Relaxed structures: P42/mnm TiO2(110) on P42/nmc ZrO2(100)

3 cells of TiO2(110) on 3 of ZrO2(100), with [1-10] along [011]; the film is strained by +0.4% and −2.9% in the plane and +0.2% along its normal. The learned potential PET-MAD placed the film on the substrate, for up to three pairs of terminations. DFT then relaxed up to 6 Å on each side of the interface, with the rest of the substrate held and the rest of the film rigid, and the same atoms of each slab alone.

The strained slab of P42/mnm TiO2(110) alone (72 O and 36 Ti atoms), relaxed in r2SCAN+rVV10:
108
Lattice="3.5958 5.2012 0 -7.1917 5.2012 0 0 0 32" pbc="T T F"
O -0.838 1.785 6.572
O -3.236 3.519 6.572
O -5.633 5.253 6.572
Ti 0.362 0.917 7.632
Ti -2.035 2.651 7.632
Ti -4.432 4.385 7.632
O 1.471 2.547 7.72
O -0.926 4.281 7.72
O 2.843 4.492 7.721
O -3.323 6.015 7.72
O 0.445 6.226 7.721
O -1.952 7.96 7.721
Ti 0.958 4.387 8.063
Ti -1.439 6.121 8.063
Ti -3.836 7.855 8.063
O -0.84 1.788 9.137
O -3.238 3.522 9.137
O -5.635 5.256 9.137
O 0.957 4.387 9.853
O -1.441 6.121 9.853
O -3.838 7.854 9.853
Ti -0.84 1.787 10.982
Ti -3.238 3.521 10.982
Ti -5.635 5.255 10.982
O 1.087 1.952 11.107
O -1.31 3.686 11.107
O 3.224 5.09 11.105
O -3.707 5.42 11.107
O 0.827 6.823 11.105
O -1.57 8.557 11.105
Ti 2.155 3.522 11.225
Ti -0.242 5.256 11.225
Ti -2.639 6.99 11.225
O 0.957 4.389 12.403
O -1.44 6.123 12.403
O -3.837 7.857 12.403
O -0.843 1.785 13.096
O -3.241 3.519 13.096
O -5.638 5.252 13.096
Ti 0.358 0.92 14.374
O 1.44 2.508 14.374
Ti -2.039 2.654 14.374
O -0.957 4.242 14.374
Ti -4.436 4.388 14.374
Ti 0.957 4.388 14.374
O 2.869 4.534 14.375
O -3.354 5.976 14.374
Ti -1.44 6.121 14.374
O 0.472 6.268 14.375
Ti -3.838 7.855 14.374
O -1.926 8.001 14.375
O -0.841 1.789 15.653
O -3.238 3.522 15.653
O -5.635 5.256 15.653
O 0.955 4.386 16.346
O -1.443 6.119 16.346
O -3.84 7.853 16.346
Ti -0.841 1.787 17.624
O 1.071 1.933 17.625
Ti -3.238 3.521 17.624
Ti 2.156 3.521 17.624
O -1.326 3.667 17.625
O 3.238 5.109 17.624
Ti -5.636 5.255 17.624
Ti -0.241 5.255 17.624
O -3.724 5.401 17.625
O 0.841 6.843 17.624
Ti -2.638 6.988 17.624
O -1.556 8.576 17.624
O 0.957 4.389 18.903
O -1.44 6.123 18.903
O -3.837 7.857 18.903
O -0.843 1.785 19.596
O -3.241 3.519 19.596
O -5.638 5.252 19.596
Ti 0.36 0.924 20.765
Ti -2.037 2.657 20.765
Ti -4.434 4.391 20.765
O 1.425 2.487 20.901
O -0.973 4.221 20.901
O 2.884 4.553 20.91
O -3.37 5.955 20.901
O 0.487 6.287 20.91
O -1.91 8.02 20.91
Ti 0.961 4.387 21.028
Ti -1.436 6.12 21.028
Ti -3.833 7.854 21.028
O -0.84 1.79 22.134
O -3.237 3.524 22.134
O -5.634 5.258 22.134
O 0.952 4.38 22.872
O -1.445 6.114 22.872
O -3.842 7.848 22.872
Ti -0.84 1.783 23.919
Ti -3.237 3.517 23.919
Ti -5.634 5.251 23.919
O 1.046 1.887 24.274
O -1.352 3.621 24.274
O 3.267 5.14 24.259
O -3.749 5.355 24.274
O 0.87 6.874 24.259
O -1.527 8.608 24.259
Ti 2.167 3.508 24.372
Ti -0.23 5.242 24.372
Ti -2.628 6.976 24.372
O 0.964 4.382 25.433
O -1.433 6.116 25.433
O -3.831 7.85 25.433
